Relaxed structures: R-3m Bi2Se3(0001) on P212121 BaGeO3(001)

7 cells of Bi2Se3(0001) on 4 of BaGeO3(001), with [10-10] along [110]; the film is strained by +2.8% and −2.3% in the plane and −0.1% along its normal. The learned potential PET-MAD placed the film on the substrate, for up to three pairs of terminations. DFT then relaxed up to 6 Å on each side of the interface, with the rest of the substrate held and the rest of the film rigid, and the same atoms of each slab alone.

The strained slab of R-3m Bi2Se3(0001) alone (42 Bi and 63 Se atoms), relaxed in r2SCAN+rVV10:
105
Lattice="4.5937 5.7 0 -9.1875 11.4001 0 0 0 40.32" pbc="T T F"
Se -1.786 2.434 6.991
Se 2.15 4.062 6.987
Se -1.132 6.504 6.992
Se -4.414 8.946 6.991
Se -0.478 10.572 6.988
Se -7.696 11.39 6.989
Se -3.758 13.021 6.989
Bi -0.249 4.299 8.521
Bi 3.686 5.926 8.521
Bi -3.535 6.738 8.521
Bi 0.405 8.369 8.522
Bi -6.815 9.184 8.521
Bi -2.878 10.813 8.521
Bi -6.158 13.255 8.52
Se 0.636 2.07 10.453
Se -2.645 4.515 10.454
Se 1.292 6.142 10.454
Se -1.99 8.584 10.454
Se -5.271 11.028 10.453
Se -1.334 12.657 10.456
Se -4.614 15.1 10.454
Bi -1.761 2.282 12.368
Bi 2.176 3.91 12.368
Bi -1.105 6.353 12.368
Bi -4.386 8.796 12.368
Bi -0.449 10.425 12.368
Bi -7.668 11.239 12.368
Bi -3.73 12.868 12.368
Se -0.224 4.152 13.922
Se 3.714 5.781 13.922
Se -3.505 6.595 13.922
Se 0.433 8.224 13.922
Se -6.786 9.038 13.922
Se -2.849 10.666 13.922
Se -6.13 13.109 13.922
Se 0.637 2.073 16.674
Se -2.644 4.516 16.674
Se 1.293 6.145 16.674
Se -1.988 8.588 16.674
Se -5.269 11.03 16.674
Se -1.332 12.659 16.674
Se -4.613 15.102 16.674
Bi -1.762 2.317 18.227
Bi 2.176 3.946 18.227
Bi -1.105 6.389 18.227
Bi -4.387 8.832 18.227
Bi -0.449 10.46 18.227
Bi -7.668 11.275 18.227
Bi -3.73 12.903 18.227
Se -0.229 4.197 20.16
Se 3.708 5.826 20.16
Se -3.51 6.64 20.16
Se 0.427 8.269 20.16
Se -6.792 9.083 20.16
Se -2.854 10.712 20.16
Se -6.135 13.155 20.16
Bi 0.645 2.01 22.096
Bi -2.636 4.453 22.096
Bi 1.301 6.082 22.096
Bi -1.98 8.525 22.096
Bi -5.261 10.968 22.096
Bi -1.324 12.596 22.096
Bi -4.605 15.039 22.096
Se -1.755 2.252 23.65
Se 2.183 3.881 23.65
Se -1.099 6.324 23.65
Se -4.38 8.766 23.65
Se -0.442 10.395 23.65
Se -7.661 11.209 23.65
Se -3.724 12.838 23.65
Se -0.238 4.245 26.402
Se 3.7 5.873 26.402
Se -3.519 6.688 26.402
Se 0.418 8.316 26.402
Se -6.8 9.13 26.402
Se -2.863 10.759 26.402
Se -6.144 13.202 26.402
Bi 0.645 2.046 27.954
Bi -2.637 4.489 27.954
Bi 1.301 6.117 27.954
Bi -1.98 8.56 27.954
Bi -5.262 11.003 27.954
Bi -1.324 12.632 27.954
Bi -4.605 15.075 27.954
Se -1.748 2.261 29.865
Se 2.189 3.889 29.865
Se -1.092 6.332 29.865
Se -4.373 8.775 29.865
Se -0.436 10.404 29.865
Se -7.654 11.218 29.865
Se -3.717 12.847 29.865
Bi -0.211 4.111 31.799
Bi 3.726 5.74 31.799
Bi -3.493 6.554 31.799
Bi 0.445 8.182 31.799
Bi -6.774 8.997 31.799
Bi -2.836 10.625 31.799
Bi -6.118 13.068 31.799
Se 0.675 1.905 33.333
Se -2.607 4.348 33.333
Se 1.331 5.976 33.333
Se -1.95 8.419 33.333
Se -5.232 10.862 33.333
Se -1.294 12.491 33.333
Se -4.575 14.934 33.333
